Relaxed structures: I4/mcm Mo5Ge3(110) on P21/c HfO2(10-1)

2 cells of Mo5Ge3(110) on 2 of HfO2(10-1), with [001] along [010]; the film is strained by +4.4% and −3.6% in the plane and +0.2% along its normal. The learned potential PET-MAD placed the film on the substrate, for up to three pairs of terminations. DFT then relaxed up to 6 Å on each side of the interface, with the rest of the substrate held and the rest of the film rigid, and the same atoms of each slab alone.

The interface (24 Ge, 40 Hf, 40 Mo and 80 O atoms), relaxed in r2SCAN+rVV10:
184
Lattice="5.1704 0 0 0 13.4022 0 0 0 48" pbc="T T F"
O 4.761 5.865 7.045
O 4.761 12.566 7.045
Hf 4.998 0.942 7.982
O 3.947 2.889 7.952
Hf 4.998 7.643 7.982
O 3.947 9.59 7.952
O 1.231 2.549 8.165
O 1.231 9.25 8.165
Hf 0.091 4.399 8.36
Hf 0.091 11.1 8.36
O 0.968 6.367 9.004
O 0.968 13.069 9.004
O 3.497 0.722 9.212
O 3.497 7.423 9.212
Hf 2.743 2.687 9.651
Hf 2.743 9.388 9.651
O 3.851 4.677 9.855
O 3.851 11.378 9.855
O 1.332 4.205 10.192
O 1.332 10.906 10.192
Hf 2.378 6.146 10.405
Hf 2.378 12.847 10.405
O 1.713 1.393 10.932
O 1.713 8.094 10.932
O 4.292 2.514 11.125
O 4.292 9.215 11.125
Hf 4.954 4.398 11.769
Hf 4.954 11.099 11.769
O 3.93 6.389 11.921
O 3.93 13.091 11.921
O 1.254 5.922 12.19
O 1.254 12.623 12.19
Hf 0.209 1.22 12.297
Hf 0.209 7.921 12.297
O 0.848 3.136 12.961
O 0.848 9.838 12.961
O 3.433 4.235 13.124
O 3.433 10.936 13.124
Hf 2.799 6.173 13.758
Hf 2.799 12.874 13.758
O 3.837 1.446 13.898
O 3.837 8.147 13.898
O 1.334 0.967 14.161
O 1.334 7.668 14.161
Hf 2.371 2.941 14.301
Hf 2.371 9.642 14.301
O 1.737 4.879 14.936
O 1.737 11.58 14.936
O 4.323 5.977 15.098
O 4.323 12.678 15.098
Hf 4.956 1.214 15.733
Hf 4.956 7.915 15.733
O 3.919 3.188 15.873
O 3.919 9.889 15.873
O 1.252 2.709 16.136
O 1.252 9.41 16.136
Hf 0.214 4.683 16.276
Hf 0.214 11.384 16.276
O 0.848 6.621 16.91
O 0.848 13.322 16.91
O 3.433 1.018 17.073
O 3.433 7.72 17.073
Hf 2.799 2.956 17.707
Hf 2.799 9.657 17.707
O 3.837 4.93 17.847
O 3.837 11.631 17.847
O 1.334 4.452 18.11
O 1.334 11.153 18.11
Hf 2.371 6.426 18.25
Hf 2.371 13.127 18.25
O 1.737 1.662 18.885
O 1.737 8.363 18.885
O 4.323 2.761 19.047
O 4.323 9.462 19.047
Hf 4.956 4.698 19.682
Hf 4.956 11.399 19.682
O 3.919 6.673 19.822
O 3.919 13.374 19.822
O 1.252 6.194 20.084
O 1.252 12.895 20.084
Hf 0.214 1.467 20.225
Hf 0.214 8.168 20.225
O 0.848 3.404 20.859
O 0.848 10.105 20.859
O 3.433 4.503 21.022
O 3.433 11.204 21.022
Hf 2.784 6.431 21.653
Hf 2.769 13.124 21.69
O 3.828 8.441 21.801
O 3.863 1.628 21.851
O 1.334 7.922 22.012
O 1.314 1.248 22.088
Hf 2.382 3.211 22.204
Hf 2.336 9.91 22.222
O 1.541 11.869 22.683
O 1.706 5.086 22.782
O 4.24 6.259 23.034
O 3.926 13.03 23.51
Hf 4.952 8.232 23.582
Hf 4.972 1.5 23.717
O 3.949 3.413 23.736
O 1.179 9.661 23.899
O 3.851 10.209 23.863
O 1.311 2.986 24.17
Hf 0.204 4.966 24.202
Hf 0.264 11.597 24.233
O 0.976 6.87 24.537
O 1.02 0.217 24.698
O 3.772 8.087 25.224
O 3.714 1.547 25.445
O 3.799 5.191 25.544
Hf 2.808 3.457 25.65
O 1.733 11.37 25.605
Hf 2.741 13.166 25.723
Hf 2.396 6.723 25.87
Hf 3.044 9.911 25.926
O 1.311 4.818 26.082
O 4.229 11.721 26.067
O 1.587 8.642 26.446
O 3.057 3.089 27.648
Ge 1.322 0.054 28.053
Mo 4.106 12.075 28.236
Mo 1.319 5.657 28.295
Ge 3.983 6.763 28.266
Mo 1.318 8.025 28.298
Mo 4.001 1.292 28.355
Mo 1.649 2.348 29.237
Mo 3.965 9.141 29.248
Mo 3.849 4.394 29.251
Mo 1.621 11.145 29.29
Mo 0.241 0.061 30.524
Mo 2.757 0.086 30.48
Ge 4.242 2.331 30.621
Ge 1.351 4.491 30.554
Mo 2.692 6.74 30.63
Ge 1.389 8.994 30.601
Ge 4.126 11.245 30.609
Mo 0.063 6.74 30.654
Mo 4.011 9.095 31.917
Mo 1.474 11.108 31.931
Mo 1.493 2.41 31.959
Mo 4.011 4.418 31.963
Ge 1.498 0.054 32.886
Ge 3.972 6.76 32.946
Mo 4.047 1.354 32.969
Mo 1.425 5.423 32.994
Mo 1.421 8.071 32.992
Mo 4.048 12.147 32.987
Ge 0.154 3.4 34.067
Ge 2.74 3.399 34.07
Ge 0.154 10.1 34.07
Ge 2.739 10.101 34.067
Mo 1.45 1.358 35.148
Mo 4.035 8.059 35.148
Ge 4.032 0.05 35.201
Mo 4.031 5.442 35.15
Ge 1.447 6.751 35.201
Mo 1.445 12.144 35.15
Mo 4.034 2.39 36.154
Mo 1.445 4.411 36.154
Mo 1.449 9.091 36.154
Mo 4.03 11.112 36.154
Ge 1.452 2.306 37.536
Ge 4.027 4.495 37.536
Ge 4.038 9.007 37.536
Ge 1.442 11.196 37.536
Mo 2.774 0.048 37.558
Mo 0.116 0.051 37.555
Mo 0.189 6.749 37.558
Mo 2.702 6.752 37.555
Mo 4.037 2.339 38.882
Mo 1.441 4.459 38.887
Mo 1.452 9.04 38.882
Mo 4.026 11.161 38.887
Mo 1.438 1.402 39.893
Mo 4.035 5.402 39.891
Mo 4.024 8.103 39.893
Mo 1.45 12.104 39.891
Ge 4.041 0.047 40.054
Ge 1.456 6.748 40.054
Ge 0.149 3.405 40.989
Ge 2.735 3.401 40.963
Ge 0.15 10.103 40.963
Ge 2.734 10.106 40.989

The strained slab of I4/mcm Mo5Ge3(110) alone (24 Ge and 40 Mo atoms), relaxed in r2SCAN+rVV10:
64
Lattice="5.1704 0 0 0 13.4022 0 0 0 25.92" pbc="T T F"
Ge 1.414 0.029 6.4
Ge 3.998 6.747 6.4
Mo 4 1.196 6.753
Mo 1.411 5.571 6.752
Mo 1.414 7.93 6.753
Mo 3.997 12.241 6.751
Mo 1.417 2.322 7.707
Mo 3.993 4.456 7.708
Mo 4.005 9.036 7.705
Mo 1.406 11.143 7.705
Mo 0.155 0.035 8.964
Mo 2.671 0.037 8.964
Ge 4.003 2.293 8.983
Ge 1.409 4.484 8.985
Mo 0.086 6.74 8.964
Mo 2.74 6.738 8.964
Ge 1.42 8.991 8.997
Ge 3.992 11.188 8.998
Mo 1.415 2.381 10.345
Mo 3.997 4.393 10.346
Mo 4 9.081 10.35
Mo 1.411 11.096 10.351
Ge 1.413 0.037 11.321
Ge 3.997 6.737 11.321
Mo 3.998 1.343 11.371
Mo 1.413 5.43 11.374
Mo 1.413 8.043 11.381
Mo 3.998 12.132 11.384
Ge 0.12 3.387 12.473
Ge 2.705 3.386 12.475
Ge 0.12 10.088 12.475
Ge 2.705 10.088 12.473
Ge 3.998 0.037 13.606
Mo 1.415 1.345 13.553
Mo 3.996 5.43 13.555
Ge 1.413 6.738 13.606
Mo 4.001 8.046 13.553
Mo 1.411 12.131 13.555
Mo 4 2.377 14.559
Mo 1.411 4.398 14.559
Mo 1.414 9.079 14.559
Mo 3.996 11.099 14.559
Ge 1.418 2.293 15.94
Ge 3.993 4.482 15.941
Ge 4.003 8.994 15.94
Ge 1.408 11.184 15.941
Mo 0.082 0.038 15.96
Mo 2.74 0.035 15.963
Mo 0.155 6.736 15.963
Mo 2.667 6.739 15.96
Mo 4.003 2.327 17.287
Mo 1.407 4.447 17.292
Mo 1.417 9.028 17.287
Mo 3.992 11.148 17.292
Mo 1.404 1.389 18.298
Mo 4 5.39 18.296
Mo 3.989 8.09 18.298
Mo 1.415 12.091 18.296
Ge 4.007 0.035 18.459
Ge 1.421 6.736 18.459
Ge 0.115 3.392 19.393
Ge 2.7 3.389 19.368
Ge 0.115 10.09 19.368
Ge 2.7 10.093 19.393

The interface (24 Ge, 40 Hf, 40 Mo and 80 O atoms), relaxed in r2SCAN+rVV10:
184
Lattice="5.1704 0 0 0 13.4022 0 0 0 48" pbc="T T F"
O 4.761 5.865 6.859
O 4.761 12.566 6.859
Hf 4.998 0.942 7.796
O 3.947 2.889 7.767
Hf 4.998 7.643 7.796
O 3.947 9.59 7.767
O 1.231 2.549 7.98
O 1.231 9.25 7.98
Hf 0.091 4.399 8.175
Hf 0.091 11.1 8.175
O 0.968 6.367 8.818
O 0.968 13.069 8.818
O 3.497 0.722 9.026
O 3.497 7.423 9.026
Hf 2.743 2.687 9.466
Hf 2.743 9.388 9.466
O 3.851 4.677 9.67
O 3.851 11.378 9.67
O 1.332 4.205 10.007
O 1.332 10.906 10.007
Hf 2.378 6.146 10.219
Hf 2.378 12.847 10.219
O 1.713 1.393 10.747
O 1.713 8.094 10.747
O 4.292 2.514 10.94
O 4.292 9.215 10.94
Hf 4.954 4.398 11.584
Hf 4.954 11.099 11.584
O 3.93 6.389 11.736
O 3.93 13.091 11.736
O 1.254 5.922 12.005
O 1.254 12.623 12.005
Hf 0.209 1.22 12.111
Hf 0.209 7.921 12.111
O 0.848 3.136 12.776
O 0.848 9.838 12.776
O 3.433 4.235 12.938
O 3.433 10.936 12.938
Hf 2.799 6.173 13.573
Hf 2.799 12.874 13.573
O 3.837 1.446 13.713
O 3.837 8.147 13.713
O 1.334 0.967 13.976
O 1.334 7.668 13.976
Hf 2.371 2.941 14.116
Hf 2.371 9.642 14.116
O 1.737 4.879 14.75
O 1.737 11.58 14.75
O 4.323 5.977 14.913
O 4.323 12.678 14.913
Hf 4.956 1.214 15.547
Hf 4.956 7.915 15.547
O 3.919 3.188 15.687
O 3.919 9.889 15.687
O 1.252 2.709 15.95
O 1.252 9.41 15.95
Hf 0.214 4.683 16.09
Hf 0.214 11.384 16.09
O 0.848 6.621 16.725
O 0.848 13.322 16.725
O 3.433 1.018 16.887
O 3.433 7.72 16.887
Hf 2.799 2.956 17.522
Hf 2.799 9.657 17.522
O 3.837 4.93 17.662
O 3.837 11.631 17.662
O 1.334 4.452 17.925
O 1.334 11.153 17.925
Hf 2.371 6.426 18.065
Hf 2.371 13.127 18.065
O 1.737 1.662 18.699
O 1.737 8.363 18.699
O 4.323 2.761 18.862
O 4.323 9.462 18.862
Hf 4.956 4.698 19.496
Hf 4.956 11.399 19.496
O 3.919 6.673 19.636
O 3.919 13.374 19.636
O 1.252 6.194 19.899
O 1.252 12.895 19.899
Hf 0.214 1.467 20.039
Hf 0.214 8.168 20.039
O 0.848 3.404 20.674
O 0.848 10.105 20.674
O 3.433 4.503 20.836
O 3.433 11.204 20.836
Hf 2.804 6.453 21.482
Hf 2.791 13.114 21.494
O 3.837 1.679 21.621
O 3.837 8.444 21.596
O 1.329 1.224 21.87
O 1.347 7.966 21.898
Hf 2.382 3.208 21.974
Hf 2.369 9.937 22.044
O 1.777 5.136 22.668
O 1.698 11.833 22.656
O 4.366 6.271 22.757
O 4.288 12.946 22.904
Hf 4.967 8.212 23.433
Hf 4.963 1.446 23.45
O 3.95 3.394 23.526
O 3.951 10.147 23.611
O 1.292 2.926 23.834
Hf 0.183 4.964 23.998
O 1.288 9.72 23.994
Hf 0.203 11.648 24.144
O 0.968 0.168 24.586
O 0.812 6.931 24.633
O 3.41 7.97 24.689
O 3.633 1.375 25.043
Hf 2.735 3.31 25.277
O 3.797 5.102 25.406
Hf 2.819 9.945 25.497
O 3.774 11.893 25.451
O 1.341 4.72 25.675
Hf 2.411 6.579 25.793
Hf 2.415 13.36 25.926
O 1.385 11.452 26.095
O 1.645 1.865 26.666
O 2.247 8.432 26.779
Ge 4.802 9.791 27.599
Ge 2.312 3.16 28.033
Mo 1.162 11.728 28.432
Ge 0.635 6.457 28.461
Mo 3.189 7.861 28.514
Ge 3.709 13.1 28.472
Mo 0.966 1.112 28.634
Mo 3.315 5.423 28.686
Mo 3.361 10.822 29.53
Mo 3.879 2.001 29.618
Mo 0.68 4.195 29.738
Mo 0.816 8.77 29.653
Ge 3.395 4.184 30.941
Mo 2.118 6.46 30.922
Ge 3.42 8.716 30.93
Ge 0.899 10.947 30.9
Mo 4.804 13.148 30.938
Mo 2.276 13.159 30.881
Ge 1.098 1.994 30.974
Mo 4.746 6.473 30.96
Mo 3.545 2.089 32.316
Mo 0.865 4.127 32.31
Mo 0.894 8.812 32.31
Mo 3.495 10.827 32.318
Mo 0.898 1.068 33.337
Mo 3.488 5.151 33.337
Ge 0.899 6.46 33.284
Mo 3.483 7.769 33.337
Mo 0.903 11.852 33.337
Ge 3.484 13.161 33.284
Ge 2.192 3.109 34.417
Ge 4.777 3.108 34.419
Ge 2.192 9.81 34.419
Ge 4.777 9.81 34.417
Mo 3.487 1.067 35.497
Mo 0.898 5.152 35.5
Ge 3.485 6.461 35.55
Mo 0.902 7.768 35.497
Mo 3.483 11.853 35.5
Ge 0.9 13.162 35.55
Mo 0.914 2.094 36.514
Mo 3.468 4.126 36.513
Mo 3.499 8.795 36.514
Mo 0.883 10.828 36.513
Ge 3.55 2.02 37.855
Ge 0.83 4.2 37.856
Mo 2.235 6.469 37.922
Mo 4.728 6.451 37.92
Ge 0.964 8.721 37.855
Ge 3.415 10.901 37.856
Mo 2.143 13.152 37.92
Mo 4.82 13.17 37.922
Mo 1.075 2.089 39.276
Mo 3.307 4.129 39.281
Mo 3.66 8.79 39.276
Mo 0.722 10.83 39.281
Mo 3.48 1.08 40.158
Mo 0.907 5.137 40.162
Mo 0.895 7.781 40.158
Mo 3.492 11.838 40.162
Ge 3.49 6.458 40.416
Ge 0.905 13.159 40.416
Ge 4.776 3.108 41.142
Ge 2.19 9.809 41.142

The strained slab of I4/mcm Mo5Ge3(110) alone (24 Ge and 40 Mo atoms), relaxed in r2SCAN+rVV10:
64
Lattice="5.1704 0 0 0 13.4022 0 0 0 26.88" pbc="T T F"
Ge 2.24 3.09 6.698
Ge 4.825 9.791 6.698
Ge 0.95 6.441 7.439
Ge 3.535 13.142 7.439
Mo 0.935 1.068 7.717
Mo 3.547 5.111 7.716
Mo 3.52 7.769 7.717
Mo 0.962 11.812 7.716
Mo 3.721 2.091 8.582
Mo 0.76 4.091 8.582
Mo 1.136 8.792 8.582
Mo 3.345 10.792 8.582
Mo 2.203 6.428 9.934
Mo 4.864 6.455 9.933
Mo 4.788 13.129 9.934
Mo 2.279 13.156 9.933
Ge 1.011 1.995 10.001
Ge 3.469 4.187 10.001
Ge 3.597 8.696 10.001
Ge 0.884 10.888 10.001
Mo 3.56 2.067 11.32
Mo 0.922 4.115 11.321
Mo 0.975 8.768 11.32
Mo 3.507 10.816 11.321
Ge 0.947 6.441 12.306
Ge 3.533 13.142 12.306
Mo 0.946 1.049 12.359
Mo 3.536 5.133 12.359
Mo 3.531 7.75 12.359
Mo 0.951 11.834 12.359
Ge 2.24 3.091 13.439
Ge 4.826 3.09 13.441
Ge 2.24 9.791 13.441
Ge 4.825 9.792 13.439
Mo 3.536 1.049 14.52
Mo 0.946 5.134 14.522
Mo 0.951 7.75 14.52
Mo 3.531 11.835 14.522
Ge 3.533 6.442 14.572
Ge 0.948 13.143 14.572
Mo 0.962 2.075 15.536
Mo 3.517 4.108 15.535
Mo 3.547 8.776 15.536
Mo 0.931 10.809 15.535
Ge 3.598 2.001 16.877
Ge 0.878 4.182 16.878
Mo 4.777 6.432 16.943
Mo 2.283 6.451 16.944
Ge 1.013 8.703 16.877
Ge 3.463 10.883 16.878
Mo 2.191 13.133 16.943
Mo 4.868 13.152 16.944
Mo 1.123 2.071 18.299
Mo 3.356 4.111 18.303
Mo 3.708 8.772 18.299
Mo 0.77 10.812 18.303
Mo 3.529 1.062 19.18
Mo 0.955 5.119 19.185
Mo 0.943 7.763 19.18
Mo 3.54 11.82 19.185
Ge 3.539 6.44 19.438
Ge 0.954 13.141 19.438
Ge 4.824 3.09 20.164
Ge 2.239 9.791 20.164

The interface (24 Ge, 40 Hf, 40 Mo and 80 O atoms), relaxed in r2SCAN+rVV10:
184
Lattice="5.1704 0 0 0 13.4022 0 0 0 48" pbc="T T F"
O 4.761 5.865 6.971
O 4.761 12.566 6.971
Hf 4.998 0.942 7.908
O 3.947 2.889 7.878
Hf 4.998 7.643 7.908
O 3.947 9.59 7.878
O 1.231 2.549 8.092
O 1.231 9.25 8.092
Hf 0.091 4.399 8.286
Hf 0.091 11.1 8.286
O 0.968 6.367 8.93
O 0.968 13.069 8.93
O 3.497 0.722 9.138
O 3.497 7.423 9.138
Hf 2.743 2.687 9.577
Hf 2.743 9.388 9.577
O 3.851 4.677 9.781
O 3.851 11.378 9.781
O 1.332 4.205 10.119
O 1.332 10.906 10.119
Hf 2.378 6.146 10.331
Hf 2.378 12.847 10.331
O 1.713 1.393 10.859
O 1.713 8.094 10.859
O 4.292 2.514 11.052
O 4.292 9.215 11.052
Hf 4.954 4.398 11.695
Hf 4.954 11.099 11.695
O 3.93 6.389 11.848
O 3.93 13.091 11.848
O 1.254 5.922 12.117
O 1.254 12.623 12.117
Hf 0.209 1.22 12.223
Hf 0.209 7.921 12.223
O 0.848 3.136 12.887
O 0.848 9.838 12.887
O 3.433 4.235 13.05
O 3.433 10.936 13.05
Hf 2.799 6.173 13.685
Hf 2.799 12.874 13.685
O 3.837 1.446 13.825
O 3.837 8.147 13.825
O 1.334 0.967 14.087
O 1.334 7.668 14.087
Hf 2.371 2.941 14.227
Hf 2.371 9.642 14.227
O 1.737 4.879 14.862
O 1.737 11.58 14.862
O 4.323 5.977 15.025
O 4.323 12.678 15.025
Hf 4.956 1.214 15.659
Hf 4.956 7.915 15.659
O 3.919 3.188 15.799
O 3.919 9.889 15.799
O 1.252 2.709 16.062
O 1.252 9.41 16.062
Hf 0.214 4.683 16.202
Hf 0.214 11.384 16.202
O 0.848 6.621 16.836
O 0.848 13.322 16.836
O 3.433 1.018 16.999
O 3.433 7.72 16.999
Hf 2.799 2.956 17.634
Hf 2.799 9.657 17.634
O 3.837 4.93 17.774
O 3.837 11.631 17.774
O 1.334 4.452 18.036
O 1.334 11.153 18.036
Hf 2.371 6.426 18.177
Hf 2.371 13.127 18.177
O 1.737 1.662 18.811
O 1.737 8.363 18.811
O 4.323 2.761 18.974
O 4.323 9.462 18.974
Hf 4.956 4.698 19.608
Hf 4.956 11.399 19.608
O 3.919 6.673 19.748
O 3.919 13.374 19.748
O 1.252 6.194 20.011
O 1.252 12.895 20.011
Hf 0.214 1.467 20.151
Hf 0.214 8.168 20.151
O 0.848 3.404 20.785
O 0.848 10.105 20.785
O 3.433 4.503 20.948
O 3.433 11.204 20.948
Hf 2.797 6.432 21.602
Hf 2.799 13.134 21.604
O 3.841 1.71 21.735
O 3.842 8.419 21.734
O 1.334 1.237 21.989
O 1.337 7.944 21.987
Hf 2.367 3.217 22.111
Hf 2.367 9.923 22.118
O 1.725 5.134 22.752
O 1.723 11.834 22.755
O 4.304 6.266 22.972
O 4.301 12.965 22.982
Hf 4.965 1.47 23.575
Hf 4.966 8.184 23.56
O 3.944 3.419 23.7
O 3.95 10.132 23.709
O 1.288 2.973 23.976
O 1.297 9.671 24.003
Hf 0.208 4.958 24.183
Hf 0.22 11.668 24.195
O 0.961 0.201 24.688
O 0.967 6.906 24.666
O 3.567 8.002 25.044
O 3.557 1.304 25.072
Hf 2.771 3.307 25.467
Hf 2.792 10.021 25.49
O 3.814 5.17 25.605
O 3.821 11.885 25.617
O 1.381 4.756 25.897
O 1.39 11.451 25.916
Hf 2.392 6.622 26.001
Hf 2.402 13.327 26.045
O 1.577 1.964 26.592
O 1.744 8.602 26.676
Ge 4.053 2.639 28.107
Ge 4.122 9.364 28.13
Ge 1.442 2.514 28.318
Ge 1.492 9.239 28.368
Ge 2.702 5.977 29.03
Ge 0.26 12.672 29.103
Mo 0.19 4.659 29.328
Mo 2.8 11.375 29.291
Mo 2.858 0.496 29.352
Mo 0.08 7.227 29.364
Mo 0.12 1.538 30.294
Mo 2.805 3.678 30.263
Mo 2.835 8.246 30.306
Mo 0.148 10.396 30.307
Ge 2.715 1.53 31.645
Ge 0.163 3.71 31.643
Mo 1.537 5.949 31.578
Mo 4.021 5.971 31.575
Ge 2.786 10.42 31.636
Mo 1.44 12.66 31.618
Mo 4.103 12.681 31.598
Ge 0.254 8.22 31.651
Mo 0.178 1.613 33.027
Mo 2.774 3.628 33.012
Mo 2.791 8.315 33.027
Mo 0.184 10.328 33.014
Mo 2.772 0.577 34.021
Mo 0.192 4.66 34.021
Ge 2.773 5.969 33.968
Mo 0.187 7.278 34.021
Mo 2.777 11.361 34.021
Ge 0.188 12.67 33.968
Ge 1.481 2.617 35.103
Ge 4.066 2.618 35.101
Ge 1.481 9.319 35.101
Ge 4.066 9.319 35.103
Mo 0.192 0.575 36.189
Mo 2.773 4.661 36.19
Ge 0.187 5.97 36.218
Mo 2.777 7.277 36.189
Mo 0.187 11.362 36.19
Ge 2.773 12.671 36.218
Mo 2.777 1.6 37.221
Mo 0.184 3.638 37.221
Mo 0.192 8.301 37.221
Mo 2.769 10.339 37.221
Ge 0.201 1.521 38.559
Ge 2.762 3.716 38.557
Mo 1.44 5.974 38.591
Mo 4.106 5.966 38.59
Ge 2.786 8.222 38.559
Ge 0.177 10.418 38.557
Mo 1.521 12.667 38.59
Mo 4.025 12.675 38.591
Mo 2.788 1.55 39.864
Mo 0.182 3.687 39.867
Mo 0.202 8.251 39.864
Mo 2.767 10.389 39.867
Mo 0.198 0.421 40.789
Mo 2.773 4.812 40.79
Mo 2.783 7.122 40.789
Mo 0.187 11.513 40.79
Ge 0.196 5.967 41.048
Ge 2.782 12.668 41.048

The strained slab of I4/mcm Mo5Ge3(110) alone (24 Ge and 40 Mo atoms), relaxed in r2SCAN+rVV10:
64
Lattice="5.1704 0 0 0 13.4022 0 0 0 25.92" pbc="T T F"
Ge 1.522 2.653 6.576
Ge 4.107 2.654 6.587
Ge 1.522 9.355 6.587
Ge 4.107 9.354 6.576
Ge 2.816 6.003 7.443
Ge 0.23 12.705 7.443
Mo 2.812 0.617 7.632
Mo 0.233 4.689 7.633
Mo 0.227 7.318 7.632
Mo 2.818 11.39 7.633
Mo 0.232 1.596 8.681
Mo 2.811 3.71 8.682
Mo 2.817 8.297 8.681
Mo 0.226 10.411 8.682
Mo 1.567 6.003 9.94
Mo 4.061 6.003 9.939
Mo 1.476 12.704 9.939
Mo 4.152 12.704 9.94
Ge 2.817 1.533 9.976
Ge 0.226 3.772 9.976
Ge 0.231 8.234 9.976
Ge 2.811 10.473 9.976
Mo 0.23 1.653 11.349
Mo 2.814 3.651 11.35
Mo 2.815 8.354 11.349
Mo 0.229 10.353 11.35
Ge 2.814 6.003 12.311
Ge 0.229 12.704 12.311
Mo 2.813 0.611 12.364
Mo 0.232 4.694 12.364
Mo 0.228 7.312 12.364
Mo 2.818 11.395 12.364
Ge 1.522 2.651 13.446
Ge 4.107 2.652 13.444
Ge 1.522 9.353 13.444
Ge 4.107 9.353 13.446
Mo 0.232 0.61 14.532
Mo 2.814 4.695 14.532
Mo 2.818 7.311 14.532
Mo 0.228 11.396 14.532
Ge 0.228 6.004 14.56
Ge 2.813 12.705 14.56
Mo 2.818 1.634 15.563
Mo 0.225 3.672 15.564
Mo 0.233 8.335 15.563
Mo 2.81 10.373 15.564
Ge 0.242 1.555 16.902
Ge 2.803 3.751 16.9
Mo 1.481 6.008 16.933
Mo 4.147 6 16.933
Ge 2.827 8.257 16.902
Ge 0.218 10.452 16.9
Mo 1.562 12.701 16.933
Mo 4.066 12.709 16.933
Mo 2.828 1.584 18.206
Mo 0.223 3.722 18.21
Mo 0.243 8.286 18.206
Mo 2.808 10.423 18.21
Mo 0.239 0.455 19.132
Mo 2.813 4.846 19.133
Mo 2.824 7.156 19.132
Mo 0.228 11.547 19.133
Ge 0.237 6.001 19.391
Ge 2.823 12.702 19.391
